Relaxed crystal structures

MnSi3C2N2 (P-4m2), relaxed in r2SCAN:
{"group": "P-4m2", "cell": {"a": 3.026, "c": 9.07}, "sites": [["Mn", "1a", 0, 0, 0], ["N", "2g", 0, 0.5, 0.1543], ["Si", "2f", 0.5, 0.5, 0.2583], ["C", "2g", 0, 0.5, 0.6216], ["Si", "1d", 0, 0, 0.5]]}

MnSi6C5N2 (I-4m2), relaxed in r2SCAN:
{"group": "I-4m2", "cell": {"a": 3.052, "c": 31.17}, "sites": [["Mn", "2a", 0, 0, 0], ["N", "4f", 0, 0.5, 0.0446], ["Si", "4e", 0, 0, 0.5746], ["C", "4f", 0, 0.5, 0.6094], ["Si", "4e", 0, 0, 0.1446], ["C", "4f", 0, 0.5, 0.1797], ["Si", "4e", 0, 0, 0.7149], ["C", "2d", 0, 0.5, 0.75]]}

MnSi6C5N2 (Cmc21), relaxed in r2SCAN:
{"group": "Cmc2_1", "cell": {"a": 3.048, "b": 37.968, "c": 5.046}, "sites": [["Mn", "4a", 0, 0.023, 0.99], ["N", "4a", 0, 0.031, 0.4031], ["Si", "4a", 0, 0.448, -0.0025], ["N", "4a", 0, 0.4453, 0.344], ["Si", "4a", 0, 0.5974, -0.0254], ["C", "4a", 0, 0.5973, 0.3502], ["Si", "4a", 0, 0.168, -0.025], ["C", "4a", 0, 0.1679, 0.3506], ["Si", "4a", 0, 0.7383, -0.0248], ["C", "4a", 0, 0.7381, 0.3507], ["Si", "4a", 0, 0.8788, -0.0251], ["C", "4a", 0, 0.8787, 0.3512], ["Si", "4a", 0, 0.3086, -0.0247], ["C", "4a", 0, 0.3084, 0.3507]]}

MnBe6C2N2 (R-3m), relaxed in r2SCAN:
{"group": "R-3m", "cell": {"a": 3.009, "c": 30.718}, "sites": [["Mn", "3a", 0, 0, 0], ["N", "6c", 0, 0, 0.3823], ["Be", "6c", 0, 0, 0.2699], ["Be", "6c", 0, 0, 0.4391], ["C", "6c", 0, 0, 0.2075], ["Be", "6c", 0, 0, 0.1461]]}

Mn2Si13C11N4 (Cmc21), relaxed in r2SCAN:
{"group": "Cmc2_1", "cell": {"a": 3.05, "b": 81.256, "c": 5.046}, "sites": [["Mn", "4a", 0, 0.144, 0.99], ["N", "4a", 0, 0.1477, 0.4031], ["Si", "4a", 0, 0.6089, 0.9975], ["N", "4a", 0, 0.6077, 0.344], ["Si", "4a", 0, 0.6787, 0.9746], ["C", "4a", 0, 0.6787, 0.3502], ["Si", "4a", 0, 0.2117, 0.975], ["C", "4a", 0, 0.2116, 0.3506], ["Si", "4a", 0, 0.7445, 0.9752], ["C", "4a", 0, 0.7445, 0.3507], ["Si", "4a", 0, 0.0766, 0.9749], ["C", "4a", 0, 0.0766, 0.3512], ["Si", "4a", 0, 0.5438, 0.9753], ["C", "4a", 0, 0.5437, 0.3508], ["Si", "4a", 0, 0.0109, 0.9753], ["C", "4a", 0, 0.0109, 0.3508], ["Mn", "4a", 0, 0.8775, 0.99], ["N", "4a", 0, 0.8813, 0.4031], ["Si", "4a", 0, 0.3425, 0.9975], ["N", "4a", 0, 0.3413, 0.344], ["Si", "4a", 0, 0.4123, 0.9746], ["C", "4a", 0, 0.4122, 0.3502], ["Si", "4a", 0, 0.9453, 0.975], ["C", "4a", 0, 0.9452, 0.3507], ["Si", "4a", 0, 0.4781, 0.9753], ["C", "4a", 0, 0.4781, 0.3508], ["Si", "4a", 0, 0.8102, 0.9749], ["C", "4a", 0, 0.8102, 0.3512], ["Si", "4a", 0, 0.2774, 0.9753], ["C", "4a", 0, 0.2773, 0.3508]]}

MnSi2CN2 (P63mc), relaxed in r2SCAN:
{"group": "P6_3mc", "cell": {"a": 9.293, "c": 5.093}, "sites": [["Mn", "6c", 0.4415, 0.5585, 0], ["N", "6c", 0.4336, 0.5664, 0.4065], ["Si", "6c", 0.7762, 0.2238, -0.0063], ["N", "6c", 0.7902, 0.2098, 0.333], ["Si", "6c", 0.1108, 0.8892, -0.034], ["C", "6c", 0.1137, 0.8863, 0.3428]]}

MnCN2 (I-42d), relaxed in r2SCAN:
{"group": "I-42d", "cell": {"a": 4.367, "c": 6.611}, "sites": [["Mn", "4a", 0, 0, 0], ["C", "4b", 0, 0, 0.5], ["N", "8d", 0.3539, 0.25, 0.125]]}

MnSi6C5N2 (Pnnm), relaxed in r2SCAN:
{"group": "Pnnm", "cell": {"a": 5.046, "b": 38.048, "c": 3.048}, "sites": [["Mn", "4g", 0.7938, 0.0239, 0], ["N", "4g", 0.2157, 0.0311, 0], ["Si", "4g", 0.8073, 0.4478, 0], ["N", "4g", 0.1532, 0.4447, 0], ["Si", "4g", 0.2849, 0.4021, 0], ["C", "4g", 0.6603, 0.4025, 0], ["Si", "4g", 0.7852, 0.1682, 0], ["C", "4g", 0.1608, 0.168, 0], ["Si", "4g", 0.2854, 0.2617, 0], ["C", "4g", 0.6608, 0.2619, 0], ["Si", "4g", 0.285, 0.1214, 0], ["C", "4g", 0.6613, 0.1216, 0], ["Si", "4g", 0.7854, 0.3085, 0], ["C", "4g", 0.1608, 0.3083, 0]]}

Mg2Mn(CN2)3 (P-3m1), relaxed in r2SCAN:
{"group": "P-3m1", "cell": {"a": 3.281, "c": 14.206}, "sites": [["Mn", "1a", 0, 0, 0], ["Mg", "2d", "1/3", "2/3", 0.6654], ["C", "1b", 0, 0, 0.5], ["C", "2d", "1/3", "2/3", 0.169], ["N", "2d", "1/3", "2/3", 0.0827], ["N", "2d", "1/3", "2/3", 0.2552], ["N", "2c", 0, 0, 0.4139]]}

MgMn(CN2)2 (R-3m), relaxed in r2SCAN:
{"group": "R-3m", "cell": {"a": 3.29, "c": 28.485}, "sites": [["Mn", "3a", 0, 0, 0], ["Mg", "3b", 0, 0, 0.5], ["N", "6c", 0, 0, 0.2922], ["C", "6c", 0, 0, 0.2492], ["N", "6c", 0, 0, 0.2062]]}

Mg2Mn(CN2)3 (C2/m), relaxed in r2SCAN:
{"group": "C2/m", "cell": {"a": 5.691, "b": 9.857, "c": 5.093, "beta": 111.76}, "sites": [["Mn", "2a", 0, 0, 0], ["Mg", "4g", 0, 0.3335, 0], ["C", "2d", 0, 0.5, 0.5], ["C", "4h", 0, 0.1694, 0.5], ["N", "4i", 0.4192, 0, 0.2411], ["N", "8j", 0.4101, 0.3306, 0.2411]]}

Mg2Mn(CN2)3 (P63/mcm), relaxed in r2SCAN:
{"group": "P6_3/mcm", "cell": {"a": 5.68, "c": 9.46}, "sites": [["Mn", "2b", 0, 0, 0], ["Mg", "4d", "1/3", "2/3", 0], ["C", "6g", 0.3382, 0, 0.25], ["N", "12k", 0.3378, 0, 0.1205]]}
